Relaxed structures from a DFT study of O at the coincidence interface of Ru(0001) with N-terminated WC-type TaN(0001)

They can include metastable forms and reference structures, such as a clean host or a free molecule. Learned potentials proposed many of the starting structures, and made any amorphous part.

A periodic cell (N52ORu95Ta39), relaxed in r2SCAN with the first 42 atoms held:
187
Lattice="10.8172 0 0 -5.4086 9.368 0 -5.4086 3.1227 22.3276" pbc="T T T"
Ta 5.382 3.135 19.034
Ta -2.513 3.827 19.01
Ta 0.411 4.533 19.034
Ta 3.305 5.283 19.022
Ta -4.585 6.02 19.01
Ta -1.65 6.718 19.01
Ta 1.244 7.453 19.029
Ta -6.669 8.159 19.029
Ta -3.723 8.896 19.034
Ta -0.824 9.621 19.022
Ta -8.732 10.321 19.029
Ta -5.82 11.028 19.022
Ta -2.916 11.767 19.061
N -2.916 5.522 20.111
N -0.888 3.342 20.158
N -5.817 4.856 20.158
N -0.02 6.228 20.165
N -4.975 7.676 20.165
N -2.042 8.367 20.158
N -9.161 12.029 20.165
N 2.049 4.13 20.273
N 2.893 6.957 20.268
N 0.831 9.142 20.268
N -7.063 9.834 20.268
N -4.194 10.517 20.273
N -1.194 11.285 20.273
Ru 2.553 5.537 21.945
Ru -0.228 10.146 21.945
Ru -5.663 10.25 21.945
Ru 3.923 3.107 22.012
Ru 1.165 3.283 22.012
Ru -6.988 7.843 22.005
Ru 1.131 7.888 22.005
Ru -8.298 10.202 22.005
Ru -3.017 10.175 22.012
Ru -4.207 3.129 22.051
Ru -1.509 3.239 22.06
Ru -5.596 5.445 22.06
Ru -2.916 5.522 22.095
Ru -0.198 5.599 22.051
Ru -4.342 7.836 22.051
Ru -1.642 7.881 22.06
Ru 7.906 0.84 1.748
Ru -2.926 5.527 1.738
Ru -0.231 0.836 1.792
Ru 2.474 0.844 1.804
Ru 5.198 0.837 1.793
Ru -1.572 3.19 1.758
Ru 1.136 3.193 1.801
Ru 3.837 3.18 1.801
Ru 6.562 3.177 1.765
Ru 2.48 5.537 1.79
Ru 5.186 5.524 1.755
Ru -0.224 5.553 1.761
Ru -4.3 7.855 1.76
Ru -1.577 7.871 1.754
Ru 1.128 7.883 1.757
Ru 3.824 7.863 1.757
Ru -0.226 2.41 3.899
Ru 2.469 2.412 3.934
Ru 5.174 2.412 3.902
Ru 7.891 2.409 3.887
Ru 3.816 4.746 3.912
Ru 6.525 4.746 3.873
Ru -1.581 4.752 3.874
Ru 1.118 4.753 3.911
Ru -2.943 7.099 3.867
Ru -0.232 7.106 3.891
Ru 2.466 7.096 3.903
Ru 5.162 7.089 3.887
Ru -4.294 9.439 3.91
Ru -1.587 9.447 3.907
Ru 1.12 9.443 3.911
Ru 3.827 9.428 3.913
Ru 7.865 0.859 6.026
Ru -2.951 5.542 6.013
Ru -0.251 5.549 6.043
Ru 5.159 5.544 6.046
Ru -4.315 7.877 6.036
Ru -1.607 7.884 6.028
Ru -0.264 0.854 6.076
Ru 2.446 0.851 6.065
Ru 5.163 0.853 6.068
Ru -1.605 3.201 6.056
Ru 1.097 3.207 6.07
Ru 3.814 3.195 6.07
Ru 6.517 3.199 6.06
Ru 2.457 5.553 6.069
Ru 1.107 7.89 6.068
Ru 3.8 7.892 6.067
Ru -1.616 4.765 8.145
Ru 6.509 4.764 8.142
Ru -2.97 7.105 8.129
Ru -0.265 2.421 8.214
Ru 2.437 2.42 8.193
Ru 5.152 2.411 8.218
Ru 7.842 2.467 8.189
Ru 1.104 4.779 8.19
Ru 3.791 4.766 8.194
Ru -0.254 7.12 8.159
Ru 2.444 7.106 8.235
Ru 5.129 7.115 8.174
Ru -4.343 9.45 8.193
Ru 1.057 9.418 8.209
Ru 3.822 9.443 8.233
Ru -1.603 9.45 8.18
O 2.416 10.249 9.379
Ru 3.794 3.139 10.219
Ru 1.133 3.279 10.229
Ru 5.171 5.45 10.218
Ru -2.952 5.553 10.183
Ru -0.255 5.631 10.205
Ru -4.374 7.84 10.215
Ru -1.706 7.921 10.206
Ru -3.068 10.234 10.23
Ru 6.487 3.213 10.288
Ru -1.514 3.333 10.297
Ru 2.486 5.508 10.344
Ru 1.014 7.859 10.317
Ru 3.828 7.823 10.365
Ru -0.411 10.215 10.398
Ru -5.633 10.274 10.351
N 4.223 1.891 12.037
N 2.083 4.088 12.022
N 2.947 6.931 12.007
N 0.842 9.115 11.95
N -6.968 9.78 11.97
N -4.111 10.519 12.045
N 7.102 2.603 12.053
N -0.821 3.356 12.132
N 5.034 4.846 12.129
N 0.008 6.17 12.12
N -4.897 7.676 12.128
N -2.019 8.34 12.137
N -2.885 5.514 12.159
Ta 2.532 2.39 13.235
Ta 5.436 3.116 13.244
Ta -2.489 3.802 13.25
Ta 1.274 7.436 13.236
Ta -6.624 8.146 13.242
Ta 2.134 10.287 13.176
Ta -5.793 11.008 13.24
Ta 0.453 4.527 13.28
Ta 3.341 5.263 13.258
Ta -4.55 5.997 13.274
Ta -1.618 6.698 13.27
Ta -3.692 8.886 13.27
Ta -0.785 9.595 13.254
N -3.725 2.623 14.722
N -0.813 3.33 14.745
N 2.1 4.06 14.735
N 5.001 4.795 14.747
N 0.027 6.228 14.744
N 2.923 6.95 14.719
N -4.973 7.68 14.748
N 0.862 9.115 14.703
N -7.048 9.825 14.704
N -4.131 10.557 14.733
N -1.226 11.286 14.726
N -2.894 5.506 14.757
N -2.045 8.401 14.752
Ta 2.512 2.39 16.146
Ta 5.42 3.112 16.137
Ta -2.483 3.824 16.134
Ta 0.43 4.544 16.147
Ta 3.337 5.272 16.141
Ta -4.566 5.996 16.142
Ta -1.645 6.715 16.141
Ta 1.264 7.436 16.134
Ta -6.645 8.155 16.136
Ta -3.724 8.881 16.147
Ta -0.812 9.603 16.138
Ta 2.096 10.316 16.117
Ta -5.809 11.032 16.137
N -3.738 2.625 17.533
N -0.823 3.334 17.536
N 4.983 4.8 17.536
N -2.904 5.514 17.522
N 0.014 6.238 17.541
N -4.989 7.683 17.541
N -2.056 8.411 17.537
N 2.081 4.065 17.562
N 2.909 6.958 17.557
N 0.848 9.129 17.552
N -7.064 9.832 17.552
N -4.143 10.561 17.562
N -1.244 11.292 17.56

A periodic cell (N52ORu95Ta39), relaxed in r2SCAN with the first 42 atoms held:
187
Lattice="10.8172 0 0 -5.4086 9.368 0 -5.4086 3.1227 22.3276" pbc="T T T"
Ta 5.382 3.135 19.034
Ta -2.513 3.827 19.01
Ta 0.411 4.533 19.034
Ta 3.305 5.283 19.022
Ta -4.585 6.02 19.01
Ta -1.65 6.718 19.01
Ta 1.244 7.453 19.029
Ta -6.669 8.159 19.029
Ta -3.723 8.896 19.034
Ta -0.824 9.621 19.022
Ta -8.732 10.321 19.029
Ta -5.82 11.028 19.022
Ta -2.916 11.767 19.061
N -2.916 5.522 20.111
N -0.888 3.342 20.158
N -5.817 4.856 20.158
N -0.02 6.228 20.165
N -4.975 7.676 20.165
N -2.042 8.367 20.158
N -9.161 12.029 20.165
N 2.049 4.13 20.273
N 2.893 6.957 20.268
N 0.831 9.142 20.268
N -7.063 9.834 20.268
N -4.194 10.517 20.273
N -1.194 11.285 20.273
Ru 2.553 5.537 21.945
Ru -0.228 10.146 21.945
Ru -5.663 10.25 21.945
Ru 3.923 3.107 22.012
Ru 1.165 3.283 22.012
Ru -6.988 7.843 22.005
Ru 1.131 7.888 22.005
Ru -8.298 10.202 22.005
Ru -3.017 10.175 22.012
Ru -4.207 3.129 22.051
Ru -1.509 3.239 22.06
Ru -5.596 5.445 22.06
Ru -2.916 5.522 22.095
Ru -0.198 5.599 22.051
Ru -4.342 7.836 22.051
Ru -1.642 7.881 22.06
Ru -2.9 5.518 1.737
Ru -0.203 0.825 1.792
Ru 2.502 0.834 1.801
Ru 5.224 0.829 1.792
Ru 7.931 0.828 1.755
Ru -1.545 3.178 1.754
Ru 1.161 3.183 1.806
Ru 3.863 3.169 1.805
Ru 6.589 3.166 1.759
Ru -0.199 5.542 1.764
Ru 2.507 5.528 1.793
Ru 5.214 5.513 1.756
Ru -4.272 7.847 1.765
Ru -1.55 7.864 1.758
Ru 1.155 7.875 1.756
Ru 3.852 7.851 1.756
Ru -0.168 2.386 3.907
Ru 2.527 2.388 3.935
Ru 5.231 2.392 3.908
Ru 7.946 2.385 3.888
Ru -1.524 4.733 3.874
Ru 1.175 4.726 3.914
Ru 3.874 4.724 3.909
Ru 6.583 4.729 3.873
Ru -2.886 7.078 3.873
Ru -0.179 7.085 3.889
Ru 2.521 7.075 3.908
Ru 5.226 7.068 3.893
Ru -4.231 9.413 3.918
Ru -1.53 9.424 3.915
Ru 1.179 9.423 3.914
Ru 3.886 9.408 3.913
Ru -1.504 3.169 6.039
Ru 6.613 3.163 6.04
Ru -2.861 5.509 6.022
Ru -0.155 5.512 6.048
Ru 5.253 5.508 6.045
Ru 3.9 7.847 6.041
Ru 1.203 7.853 6.037
Ru 1.2 3.167 6.092
Ru 3.898 3.16 6.086
Ru 2.543 5.514 6.05
Ru -4.215 7.849 6.067
Ru -1.501 7.854 6.063
Ru -5.56 10.184 6.08
Ru -2.86 10.188 6.065
Ru -0.149 10.188 6.072
Ru 2.555 10.185 6.056
Ru 7.982 2.376 8.144
Ru -1.495 4.724 8.135
Ru 6.626 4.719 8.13
Ru -0.138 2.37 8.204
Ru 5.279 2.382 8.2
Ru 1.222 4.714 8.215
Ru 3.903 4.724 8.178
Ru -2.838 7.057 8.165
Ru -0.12 7.069 8.158
Ru 2.566 7.063 8.203
Ru 5.269 7.069 8.175
Ru -1.442 9.384 8.241
Ru 1.212 9.403 8.195
Ru 3.931 9.393 8.195
Ru 2.572 2.416 8.262
Ru -4.234 9.388 8.25
O -2.828 10.165 9.406
Ru 6.719 3.108 10.204
Ru -1.423 3.224 10.214
Ru 5.277 5.404 10.209
Ru -2.863 5.492 10.186
Ru -0.158 5.583 10.216
Ru 4.038 3.133 10.308
Ru 1.225 3.236 10.349
Ru 2.597 5.467 10.324
Ru -4.275 7.737 10.288
Ru -1.542 7.785 10.275
Ru 3.941 7.798 10.292
Ru 1.187 7.874 10.291
Ru -0.033 10.176 10.342
Ru 2.645 10.211 10.259
Ru -5.563 10.273 10.375
N 4.135 1.947 11.995
N 2.011 4.126 12.03
N 2.852 6.967 11.956
N 0.764 9.129 12.013
N -7.125 9.872 12.029
N -4.294 10.597 12.011
N 6.983 2.696 12.135
N -0.931 3.363 12.141
N 4.968 4.853 12.118
N -0.056 6.205 12.117
N -5.027 7.706 12.108
N -2.139 8.385 12.064
N -2.945 5.544 12.162
Ta 2.443 2.405 13.186
Ta 3.271 5.304 13.249
Ta 1.205 7.456 13.244
Ta -6.72 8.174 13.247
Ta -3.789 8.932 13.215
Ta -0.889 9.623 13.216
Ta 2.021 10.326 13.238
Ta 5.328 3.14 13.266
Ta -2.56 3.85 13.261
Ta 0.374 4.552 13.271
Ta -4.625 6.035 13.265
Ta -1.688 6.745 13.266
Ta -5.878 11.044 13.267
N -3.792 2.646 14.743
N 2.041 4.082 14.726
N 4.942 4.82 14.741
N -0.025 6.252 14.74
N 2.87 6.972 14.711
N -5.032 7.701 14.734
N -2.105 8.43 14.725
N 0.798 9.138 14.714
N -7.115 9.841 14.724
N -4.192 10.576 14.722
N -1.296 11.299 14.718
N -0.87 3.354 14.753
N -2.943 5.535 14.753
Ta 2.468 2.405 16.135
Ta 5.372 3.128 16.141
Ta -2.527 3.843 16.139
Ta 0.39 4.561 16.145
Ta 3.295 5.287 16.138
Ta -4.607 6.015 16.138
Ta -1.687 6.735 16.136
Ta 1.22 7.452 16.136
Ta -6.686 8.17 16.137
Ta -3.768 8.897 16.13
Ta -0.859 9.618 16.128
Ta 2.05 10.332 16.136
Ta -5.85 11.047 16.142
N -3.767 2.639 17.539
N -0.849 3.346 17.538
N 4.956 4.813 17.535
N -2.931 5.528 17.52
N -0.013 6.248 17.538
N -5.012 7.694 17.537
N -2.086 8.423 17.531
N 2.057 4.073 17.559
N 2.884 6.967 17.556
N 0.818 9.138 17.553
N -7.088 9.84 17.557
N -4.165 10.568 17.557
N -1.273 11.299 17.557

A periodic cell (N52ORu95Ta39), relaxed in r2SCAN with the first 42 atoms held:
187
Lattice="10.8172 0 0 -5.4086 9.368 0 -5.4086 3.1227 22.3276" pbc="T T T"
Ta 5.382 3.135 19.034
Ta -2.513 3.827 19.01
Ta 0.411 4.533 19.034
Ta 3.305 5.283 19.022
Ta -4.585 6.02 19.01
Ta -1.65 6.718 19.01
Ta 1.244 7.453 19.029
Ta -6.669 8.159 19.029
Ta -3.723 8.896 19.034
Ta -0.824 9.621 19.022
Ta -8.732 10.321 19.029
Ta -5.82 11.028 19.022
Ta -2.916 11.767 19.061
N -2.916 5.522 20.111
N -0.888 3.342 20.158
N -5.817 4.856 20.158
N -0.02 6.228 20.165
N -4.975 7.676 20.165
N -2.042 8.367 20.158
N -9.161 12.029 20.165
N 2.049 4.13 20.273
N 2.893 6.957 20.268
N 0.831 9.142 20.268
N -7.063 9.834 20.268
N -4.194 10.517 20.273
N -1.194 11.285 20.273
Ru 2.553 5.537 21.945
Ru -0.228 10.146 21.945
Ru -5.663 10.25 21.945
Ru 3.923 3.107 22.012
Ru 1.165 3.283 22.012
Ru -6.988 7.843 22.005
Ru 1.131 7.888 22.005
Ru -8.298 10.202 22.005
Ru -3.017 10.175 22.012
Ru -4.207 3.129 22.051
Ru -1.509 3.239 22.06
Ru -5.596 5.445 22.06
Ru -2.916 5.522 22.095
Ru -0.198 5.599 22.051
Ru -4.342 7.836 22.051
Ru -1.642 7.881 22.06
Ru -2.917 5.526 1.738
Ru -0.222 0.833 1.787
Ru 2.484 0.84 1.803
Ru 5.207 0.838 1.792
Ru 7.915 0.833 1.757
Ru -1.56 3.186 1.758
Ru 1.142 3.191 1.804
Ru 3.849 3.178 1.801
Ru 6.569 3.173 1.76
Ru -0.216 5.549 1.761
Ru 2.489 5.537 1.79
Ru 5.195 5.52 1.752
Ru -4.288 7.854 1.762
Ru -1.569 7.87 1.754
Ru 1.14 7.882 1.754
Ru 3.831 7.86 1.756
Ru -0.207 2.406 3.904
Ru 2.489 2.405 3.924
Ru 5.193 2.406 3.911
Ru 7.908 2.401 3.881
Ru -1.563 4.747 3.872
Ru 1.137 4.745 3.909
Ru 3.836 4.74 3.908
Ru 6.547 4.743 3.872
Ru -2.924 7.094 3.871
Ru -0.213 7.102 3.881
Ru 2.486 7.094 3.913
Ru 5.186 7.082 3.879
Ru -4.268 9.431 3.911
Ru -1.571 9.443 3.906
Ru 1.146 9.44 3.911
Ru 3.845 9.424 3.917
Ru -0.219 0.844 6.044
Ru 6.552 3.188 6.045
Ru -2.921 5.533 6.019
Ru -0.219 5.545 6.033
Ru 5.193 5.535 6.04
Ru -1.573 7.877 6.03
Ru 1.136 7.884 6.04
Ru -1.569 3.191 6.053
Ru 1.131 3.198 6.078
Ru 3.838 3.186 6.066
Ru 2.482 5.544 6.058
Ru -4.28 7.877 6.057
Ru 3.835 7.883 6.064
Ru -2.929 10.217 6.082
Ru -0.207 10.214 6.064
Ru 2.493 10.214 6.062
Ru -1.573 4.759 8.14
Ru 6.539 4.753 8.137
Ru -2.929 7.097 8.13
Ru 2.466 2.414 8.242
Ru 5.188 2.402 8.188
Ru 7.884 2.405 8.191
Ru -0.228 2.463 8.193
Ru 1.123 4.761 8.192
Ru 3.833 4.753 8.167
Ru -0.216 7.116 8.153
Ru 2.484 7.118 8.199
Ru 5.181 7.092 8.181
Ru -4.241 9.42 8.233
Ru -1.576 9.448 8.183
Ru 1.148 9.447 8.208
Ru 3.802 9.419 8.237
O -5.631 10.244 9.383
Ru 3.872 3.14 10.222
Ru 6.587 3.165 10.229
Ru 5.179 5.43 10.216
Ru -2.927 5.535 10.175
Ru 2.501 5.545 10.23
Ru -0.228 5.645 10.207
Ru -1.666 7.92 10.203
Ru -1.549 3.298 10.268
Ru 1.199 3.361 10.326
Ru -4.32 7.767 10.264
Ru 3.812 7.763 10.327
Ru 1.079 7.901 10.292
Ru -0.302 10.226 10.328
Ru -2.984 10.258 10.344
Ru 2.478 10.271 10.364
N 4.205 1.907 12.024
N 2.931 6.944 12.03
N 0.824 9.098 11.996
N -7.135 9.82 12.001
N -4.136 10.572 12.025
N 7.056 2.632 12.1
N -0.84 3.321 12.092
N 2.064 4.059 12.066
N 4.997 4.855 12.125
N -0.015 6.173 12.124
N -4.982 7.707 12.106
N -2.035 8.353 12.117
N -2.914 5.515 12.159
Ta 2.513 2.378 13.247
Ta 1.251 7.428 13.244
Ta -6.675 8.169 13.241
Ta -3.722 8.9 13.229
Ta -5.825 11.001 13.195
Ta 5.4 3.13 13.254
Ta -2.5 3.816 13.259
Ta 0.421 4.521 13.27
Ta 3.31 5.276 13.261
Ta -4.573 6.011 13.264
Ta -1.646 6.703 13.267
Ta -0.815 9.6 13.256
Ta 2.077 10.305 13.252
N -3.747 2.635 14.737
N -0.83 3.335 14.736
N 2.079 4.063 14.741
N 4.983 4.804 14.744
N 0.005 6.231 14.746
N 2.906 6.958 14.724
N -4.99 7.687 14.737
N -2.065 8.405 14.743
N 0.834 9.115 14.72
N -7.073 9.832 14.715
N -4.149 10.554 14.723
N -1.243 11.285 14.733
N -2.913 5.513 14.754
Ta 2.497 2.392 16.148
Ta 5.404 3.118 16.141
Ta -2.496 3.829 16.136
Ta 0.416 4.546 16.145
Ta 3.322 5.276 16.142
Ta -4.58 6.002 16.138
Ta -1.661 6.718 16.139
Ta 1.248 7.438 16.139
Ta -6.658 8.159 16.136
Ta -3.74 8.883 16.136
Ta -0.829 9.605 16.14
Ta 2.081 10.32 16.138
Ta -5.822 11.034 16.125
N -3.748 2.631 17.539
N -0.83 3.333 17.534
N 4.974 4.805 17.536
N -2.914 5.517 17.521
N 0.003 6.238 17.54
N -4.996 7.686 17.538
N -2.068 8.413 17.535
N 2.073 4.067 17.563
N 2.901 6.961 17.557
N 0.837 9.129 17.558
N -7.069 9.834 17.554
N -4.153 10.561 17.558
N -1.254 11.293 17.561

A periodic cell (N52ORu95Ta39), relaxed in r2SCAN with the first 42 atoms held:
187
Lattice="10.8172 0 0 -5.4086 9.368 0 -5.4086 3.1227 22.3276" pbc="T T T"
Ta 5.382 3.135 19.034
Ta -2.513 3.827 19.01
Ta 0.411 4.533 19.034
Ta 3.305 5.283 19.022
Ta -4.585 6.02 19.01
Ta -1.65 6.718 19.01
Ta 1.244 7.453 19.029
Ta -6.669 8.159 19.029
Ta -3.723 8.896 19.034
Ta -0.824 9.621 19.022
Ta -8.732 10.321 19.029
Ta -5.82 11.028 19.022
Ta -2.916 11.767 19.061
N -2.916 5.522 20.111
N -0.888 3.342 20.158
N -5.817 4.856 20.158
N -0.02 6.228 20.165
N -4.975 7.676 20.165
N -2.042 8.367 20.158
N -9.161 12.029 20.165
N 2.049 4.13 20.273
N 2.893 6.957 20.268
N 0.831 9.142 20.268
N -7.063 9.834 20.268
N -4.194 10.517 20.273
N -1.194 11.285 20.273
Ru 2.553 5.537 21.945
Ru -0.228 10.146 21.945
Ru -5.663 10.25 21.945
Ru 3.923 3.107 22.012
Ru 1.165 3.283 22.012
Ru -6.988 7.843 22.005
Ru 1.131 7.888 22.005
Ru -8.298 10.202 22.005
Ru -3.017 10.175 22.012
Ru -4.207 3.129 22.051
Ru -1.509 3.239 22.06
Ru -5.596 5.445 22.06
Ru -2.916 5.522 22.095
Ru -0.198 5.599 22.051
Ru -4.342 7.836 22.051
Ru -1.642 7.881 22.06
Ru -2.933 5.536 1.738
Ru -0.237 0.845 1.792
Ru 5.192 0.849 1.793
Ru 7.9 0.848 1.76
Ru 2.472 0.851 1.804
Ru -1.576 3.195 1.757
Ru 1.129 3.2 1.804
Ru 3.835 3.185 1.804
Ru 6.556 3.185 1.76
Ru 2.474 5.547 1.79
Ru 5.182 5.532 1.757
Ru -0.227 5.561 1.759
Ru -4.304 7.861 1.761
Ru -1.582 7.88 1.755
Ru 1.125 7.891 1.753
Ru 3.815 7.87 1.757
Ru -0.24 2.428 3.91
Ru 2.461 2.433 3.935
Ru 5.165 2.429 3.917
Ru 7.877 2.424 3.894
Ru -1.59 4.769 3.867
Ru 1.108 4.769 3.911
Ru 3.806 4.761 3.906
Ru 6.515 4.765 3.877
Ru -2.95 7.113 3.872
Ru -0.244 7.123 3.889
Ru 2.452 7.114 3.919
Ru 5.153 7.104 3.885
Ru -4.301 9.455 3.903
Ru -1.595 9.463 3.909
Ru 1.114 9.462 3.909
Ru 3.809 9.451 3.914
Ru -0.279 0.88 6.044
Ru 6.497 3.232 6.045
Ru -2.969 5.567 6.033
Ru -0.269 5.578 6.041
Ru -4.33 7.906 6.03
Ru -1.62 7.912 6.035
Ru 2.427 0.88 6.058
Ru 5.148 0.892 6.082
Ru 7.842 0.899 6.079
Ru -1.626 3.226 6.057
Ru 1.078 3.23 6.07
Ru 3.799 3.223 6.091
Ru 2.445 5.576 6.068
Ru 5.142 5.575 6.055
Ru 1.089 7.922 6.057
Ru 3.778 7.925 6.056
Ru -2.989 7.139 8.12
Ru -0.274 7.151 8.149
Ru 5.12 7.159 8.142
Ru -0.303 2.44 8.187
Ru 5.079 2.427 8.246
Ru 7.844 2.446 8.229
Ru 2.421 2.455 8.206
Ru -1.622 4.804 8.164
Ru 1.077 4.821 8.17
Ru 3.766 4.797 8.226
Ru 6.474 4.858 8.18
Ru 2.428 7.14 8.203
Ru -4.358 9.481 8.175
Ru -1.635 9.492 8.171
Ru 1.081 9.493 8.234
Ru 3.734 9.504 8.238
O 6.452 3.293 9.376
Ru 1.068 3.324 10.188
Ru -2.923 5.631 10.211
Ru -0.257 5.682 10.211
Ru -4.399 7.869 10.198
Ru -1.719 7.95 10.19
Ru -3.118 10.255 10.234
Ru 3.649 3.175 10.344
Ru -1.504 3.299 10.273
Ru 2.447 5.546 10.327
Ru 5.124 5.573 10.278
Ru 3.778 7.858 10.293
Ru 1.028 7.96 10.267
Ru -5.703 10.278 10.306
Ru -0.403 10.179 10.366
Ru 2.353 10.364 10.486
N 4.271 1.888 11.985
N 7.179 2.484 12.03
N 2.116 4.052 12.001
N 2.941 6.914 12.004
N 0.88 9.094 11.997
N -7.015 9.818 11.987
N -0.821 3.317 12.127
N 5.055 4.749 12.07
N -2.866 5.454 12.147
N 0.012 6.134 12.131
N -4.896 7.665 12.117
N -2.002 8.317 12.14
N -4.092 10.508 12.053
Ta 2.566 2.367 13.231
Ta 5.485 3.067 13.208
Ta -2.483 3.754 13.229
Ta 3.369 5.248 13.244
Ta -4.552 5.968 13.241
Ta 1.284 7.399 13.238
Ta -6.62 8.122 13.238
Ta 0.471 4.49 13.272
Ta -1.619 6.675 13.268
Ta -3.684 8.863 13.265
Ta -0.779 9.577 13.251
Ta 2.135 10.259 13.275
Ta -5.761 10.991 13.253
N -3.714 2.597 14.729
N -0.799 3.313 14.739
N 2.118 4.045 14.725
N 5.013 4.783 14.727
N -2.893 5.493 14.747
N 0.033 6.206 14.741
N 2.936 6.935 14.714
N -4.968 7.662 14.738
N 0.862 9.092 14.723
N -7.031 9.806 14.724
N -4.114 10.537 14.735
N -1.209 11.266 14.716
N -2.039 8.382 14.75
Ta 2.523 2.378 16.143
Ta 5.427 3.101 16.127
Ta -2.476 3.814 16.13
Ta 0.439 4.531 16.143
Ta 3.347 5.259 16.133
Ta -4.56 5.983 16.13
Ta -1.641 6.7 16.138
Ta 1.269 7.42 16.136
Ta -6.636 8.14 16.136
Ta -3.717 8.867 16.145
Ta -0.807 9.589 16.139
Ta 2.104 10.301 16.145
Ta -5.797 11.02 16.141
N -3.736 2.624 17.535
N -0.818 3.328 17.535
N 4.989 4.791 17.531
N -2.901 5.505 17.518
N 0.017 6.227 17.54
N -4.984 7.673 17.538
N -2.053 8.402 17.536
N 2.087 4.058 17.56
N 2.913 6.95 17.555
N 0.848 9.118 17.558
N -7.055 9.823 17.558
N -4.136 10.553 17.561
N -1.237 11.286 17.557
